Relaxed structures: Cmc21 Ge2ON2(110) on P4/mmm Ca3BN3(110)

3 cells of Ge2ON2(110) on 2 of Ca3BN3(110), with [001] along [1-10]; the film is strained by −1.2% and −1.9% in the plane and +0.8% along its normal. The learned potential PET-MAD placed the film on the substrate, for up to three pairs of terminations. DFT then relaxed up to 6 Å on each side of the interface, with the rest of the substrate held and the rest of the film rigid, and the same atoms of each slab alone.

The interface (18 B, 54 Ca, 48 Ge, 102 N and 24 O atoms), relaxed in r2SCAN+rVV10:
246
Lattice="5.0128 0 0 0 16.1975 0 0 0 53.76" pbc="T T F"
Ca 2.508 2.194 6.738
B 0 4.04 6.746
Ca 2.509 5.897 6.739
Ca 2.508 10.293 6.738
B 0 12.139 6.746
Ca 2.509 13.996 6.739
N 5.007 2.688 6.794
N 0.003 5.391 6.801
N 2.503 8.093 6.849
N 5.007 10.787 6.794
N 0.003 13.49 6.801
N 2.503 16.192 6.849
Ca 0.003 8.097 6.875
Ca 0.003 16.195 6.875
Ca 0 2.271 9.25
Ca 0 10.369 9.25
N 2.504 2.705 9.26
B 2.507 4.05 9.254
N 2.509 5.395 9.264
Ca 0.002 5.825 9.251
N 0 8.097 9.261
Ca 2.507 8.096 9.296
N 2.504 10.804 9.26
B 2.507 12.149 9.254
N 2.509 13.494 9.264
Ca 0.002 13.924 9.251
N 0 16.196 9.261
Ca 2.507 16.195 9.296
Ca 0 0 11.761
N 2.506 0 11.761
Ca 2.506 2.25 11.761
N 0 2.703 11.761
B 0 4.049 11.761
N 0 5.396 11.761
Ca 2.506 5.848 11.761
Ca 0 8.099 11.761
N 2.506 8.099 11.761
Ca 2.506 10.349 11.761
N 0 10.802 11.761
B 0 12.148 11.761
N 0 13.494 11.761
Ca 2.506 13.947 11.761
N 0 0 14.267
Ca 2.506 0 14.267
Ca 0 2.25 14.267
N 2.506 2.703 14.267
B 2.506 4.049 14.267
N 2.506 5.396 14.267
Ca 0 5.848 14.267
N 0 8.099 14.267
Ca 2.506 8.099 14.267
Ca 0 10.349 14.267
N 2.506 10.802 14.267
B 2.506 12.148 14.267
N 2.506 13.494 14.267
Ca 0 13.947 14.267
Ca 0 0 16.773
N 2.506 0 16.773
Ca 2.506 2.25 16.773
N 0 2.703 16.773
B 0 4.049 16.773
N 0 5.396 16.773
Ca 2.506 5.848 16.773
Ca 0 8.099 16.773
N 2.506 8.099 16.773
Ca 2.506 10.349 16.773
N 0 10.802 16.773
B 0 12.148 16.773
N 0 13.494 16.773
Ca 2.506 13.947 16.773
N 0 0 19.28
Ca 2.506 0 19.28
Ca 0 2.25 19.28
N 2.506 2.703 19.28
B 2.506 4.049 19.28
N 2.506 5.396 19.28
Ca 0 5.848 19.28
N 0 8.099 19.28
Ca 2.506 8.099 19.28
Ca 0 10.349 19.28
N 2.506 10.802 19.28
B 2.506 12.148 19.28
N 2.506 13.494 19.28
Ca 0 13.947 19.28
Ca 0 0 21.786
N 2.506 0 21.786
Ca 2.506 2.25 21.786
N 0 2.703 21.786
B 0 4.049 21.786
N 0 5.396 21.786
Ca 2.506 5.848 21.786
Ca 0 8.099 21.786
N 2.506 8.099 21.786
Ca 2.506 10.349 21.786
N 0 10.802 21.786
B 0 12.148 21.786
N 0 13.494 21.786
Ca 2.506 13.947 21.786
N 2.356 13.508 24.125
Ca 2.332 16.161 24.169
Ca 4.91 2.252 24.322
N 2.38 2.64 24.255
B 2.521 3.976 24.335
Ca 0.15 5.841 24.298
N 0.174 8.09 24.338
Ca 2.665 8.127 24.309
Ca 0.155 10.346 24.28
N 2.678 10.839 24.324
B 2.514 12.185 24.255
Ca 4.903 13.882 24.261
N 4.827 16.168 24.292
N 2.67 5.325 24.364
N 2.813 8.189 26.645
N 4.51 13.483 26.62
Ca 4.515 16.037 26.57
N 4.703 2.717 26.686
Ca 0.308 8.155 26.821
B 0.038 12.309 26.808
B 0.05 3.962 26.876
Ca 2.796 5.969 26.883
Ca 2.847 10.397 26.858
N 0.493 5.261 27.09
N 0.52 11.035 27.071
N 1.664 16.189 27.349
Ca 2.32 2.265 27.508
Ca 2.596 13.953 28.075
Ge 0.827 0.108 28.967
N 3.464 5.147 28.951
Ge 0.192 5.492 28.97
Ge 0.296 11.043 28.982
N 4.062 15.927 29
N 3.546 10.965 29.061
O 0.697 7.195 29.207
O 1.074 12.627 29.389
O 1.126 1.832 29.478
N 1.147 9.838 30.066
N 1.546 15.188 30.228
N 1.063 4.509 30.258
Ge 2.867 4.66 30.539
Ge 2.918 10.093 30.483
Ge 0.409 8.268 30.63
Ge 3.309 15.506 30.584
Ge 0.419 2.884 30.733
Ge 0.64 13.698 30.76
N 3.633 2.994 30.939
N 3.639 8.433 30.905
N 3.861 13.784 30.989
O 3.308 5.68 31.917
O 3.515 0.305 32.013
O 3.289 10.996 31.975
Ge 2.955 7.375 32.232
N 1.164 7.715 32.216
Ge 2.973 1.958 32.281
N 1.182 2.267 32.274
Ge 3.062 12.704 32.268
N 1.282 13.05 32.306
N 3.702 2.374 33.905
Ge 0.486 2.649 33.904
N 3.705 7.73 33.877
Ge 0.486 8.048 33.904
N 3.734 13.125 33.899
Ge 0.486 13.447 33.904
O 0.966 4.288 34.305
O 0.966 9.688 34.305
O 0.966 15.087 34.305
N 1.206 1.565 35.189
N 1.206 6.964 35.189
N 1.206 12.363 35.189
Ge 2.991 1.715 35.45
Ge 2.991 7.114 35.45
Ge 2.991 12.513 35.45
Ge 0.485 5.342 35.628
Ge 0.485 10.741 35.628
Ge 0.485 16.14 35.628
N 3.712 0.094 35.891
N 3.712 5.493 35.891
N 3.712 10.892 35.891
O 3.47 2.768 36.774
O 3.47 8.167 36.774
O 3.47 13.566 36.774
Ge 2.991 4.408 37.173
N 1.206 4.717 37.188
Ge 2.991 9.807 37.173
N 1.206 10.116 37.188
Ge 2.991 15.206 37.173
N 1.206 15.515 37.188
N 3.714 4.755 38.816
Ge 0.486 5.065 38.831
N 3.714 10.154 38.816
Ge 0.486 10.464 38.831
N 3.714 15.553 38.816
Ge 0.486 15.863 38.831
O 0.966 1.305 39.232
O 0.966 6.704 39.232
O 0.966 12.104 39.232
N 1.206 3.981 40.116
N 1.206 9.38 40.116
N 1.206 14.779 40.116
Ge 2.991 4.131 40.377
Ge 2.991 9.53 40.377
Ge 2.991 14.929 40.377
Ge 0.485 2.359 40.555
Ge 0.485 7.758 40.555
Ge 0.485 13.157 40.555
N 3.712 2.51 40.818
N 3.712 7.909 40.818
N 3.712 13.308 40.818
O 3.47 5.184 41.701
O 3.47 10.583 41.701
O 3.47 15.982 41.701
Ge 2.991 1.425 42.1
N 1.206 1.734 42.115
Ge 2.991 6.824 42.1
N 1.206 7.133 42.115
Ge 2.991 12.223 42.1
N 1.206 12.532 42.115
N 3.714 1.802 43.738
Ge 0.489 2.129 43.747
N 3.714 7.201 43.738
Ge 0.489 7.528 43.747
N 3.714 12.6 43.738
Ge 0.489 12.927 43.747
O 0.888 3.801 44.086
O 0.888 9.2 44.086
O 0.888 14.599 44.086
N 1.207 1.047 45.037
N 1.207 6.446 45.037
N 1.207 11.845 45.037
Ge 2.992 1.151 45.276
Ge 2.992 6.55 45.276
Ge 2.992 11.949 45.276
Ge 0.515 4.804 45.518
Ge 0.515 10.203 45.518
Ge 0.515 15.602 45.518
N 3.729 4.953 45.715
N 3.729 10.352 45.715
N 3.729 15.751 45.715
O 3.506 2.208 46.626
O 3.506 7.607 46.626
O 3.506 13.007 46.626
Ge 2.781 3.778 46.651
Ge 2.781 9.177 46.651
Ge 2.781 14.577 46.651
N 1.145 4.107 47.051
N 1.145 9.507 47.051
N 1.145 14.906 47.051

The strained slab of Cmc21 Ge2ON2(110) alone (48 Ge, 48 N and 24 O atoms), relaxed in r2SCAN+rVV10:
120
Lattice="5.0128 0 0 0 16.1975 0 0 0 32" pbc="T T F"
N 3.652 0 6.942
N 3.652 5.399 6.942
N 3.652 10.799 6.942
Ge 0.279 0.328 7.344
Ge 0.279 5.727 7.344
Ge 0.279 11.126 7.344
O 1.033 1.884 7.388
O 1.033 7.284 7.388
O 1.033 12.683 7.388
N 1.232 4.538 8.273
N 1.232 9.937 8.273
N 1.232 15.336 8.273
Ge 3.028 4.692 8.472
Ge 3.029 10.091 8.472
Ge 3.029 15.49 8.472
Ge 0.495 2.944 8.726
Ge 0.495 8.344 8.726
Ge 0.495 13.743 8.726
N 3.723 3.051 8.962
N 3.723 8.45 8.962
N 3.723 13.85 8.962
O 3.403 0.295 9.906
O 3.403 5.694 9.906
O 3.403 11.093 9.906
Ge 3.005 1.966 10.252
N 1.215 2.296 10.264
Ge 3.005 7.365 10.252
N 1.215 7.696 10.264
Ge 3.005 12.764 10.252
N 1.215 13.095 10.264
N 3.721 2.35 11.89
Ge 0.493 2.663 11.905
N 3.721 7.749 11.89
Ge 0.493 8.063 11.905
N 3.721 13.148 11.89
Ge 0.493 13.462 11.905
O 0.972 4.303 12.306
O 0.972 9.703 12.306
O 0.972 15.102 12.306
N 1.212 1.58 13.189
N 1.212 6.979 13.189
N 1.212 12.378 13.189
Ge 2.998 1.73 13.45
Ge 2.998 7.129 13.45
Ge 2.998 12.528 13.45
Ge 0.491 5.357 13.629
Ge 0.491 10.756 13.629
Ge 0.491 16.155 13.629
N 3.719 0.109 13.892
N 3.719 5.508 13.892
N 3.719 10.907 13.892
O 3.476 2.783 14.774
O 3.476 8.182 14.774
O 3.476 13.581 14.774
Ge 2.997 4.423 15.173
N 1.212 4.732 15.189
Ge 2.997 9.822 15.173
N 1.212 10.131 15.189
Ge 2.997 15.221 15.173
N 1.212 15.53 15.189
N 3.72 4.769 16.816
Ge 0.493 5.08 16.832
N 3.72 10.169 16.816
Ge 0.493 10.479 16.832
N 3.72 15.568 16.816
Ge 0.493 15.878 16.832
O 0.972 1.32 17.233
O 0.972 6.719 17.233
O 0.972 12.118 17.233
N 1.212 3.996 18.116
N 1.212 9.395 18.116
N 1.212 14.794 18.116
Ge 2.998 4.146 18.377
Ge 2.998 9.545 18.377
Ge 2.998 14.944 18.377
Ge 0.491 2.374 18.556
Ge 0.491 7.773 18.556
Ge 0.491 13.172 18.556
N 3.719 2.525 18.819
N 3.719 7.924 18.819
N 3.719 13.323 18.819
O 3.476 5.199 19.701
O 3.476 10.598 19.701
O 3.476 15.997 19.701
Ge 2.997 1.44 20.1
N 1.212 1.748 20.116
Ge 2.997 6.839 20.1
N 1.212 7.148 20.116
Ge 2.997 12.238 20.1
N 1.212 12.547 20.116
N 3.721 1.817 21.739
Ge 0.495 2.144 21.747
N 3.721 7.216 21.739
Ge 0.495 7.543 21.747
N 3.721 12.615 21.739
Ge 0.495 12.942 21.747
O 0.894 3.816 22.086
O 0.894 9.215 22.086
O 0.894 14.614 22.086
N 1.214 1.062 23.037
N 1.214 6.461 23.037
N 1.214 11.86 23.037
Ge 2.999 1.165 23.276
Ge 2.999 6.565 23.276
Ge 2.999 11.964 23.276
Ge 0.521 4.819 23.518
Ge 0.521 10.218 23.518
Ge 0.521 15.617 23.518
N 3.735 4.968 23.716
N 3.735 10.367 23.716
N 3.735 15.766 23.716
O 3.512 2.223 24.626
O 3.512 7.622 24.626
O 3.512 13.021 24.626
Ge 2.787 3.793 24.651
Ge 2.787 9.192 24.651
Ge 2.787 14.591 24.651
N 1.152 4.122 25.052
N 1.152 9.521 25.052
N 1.152 14.921 25.052
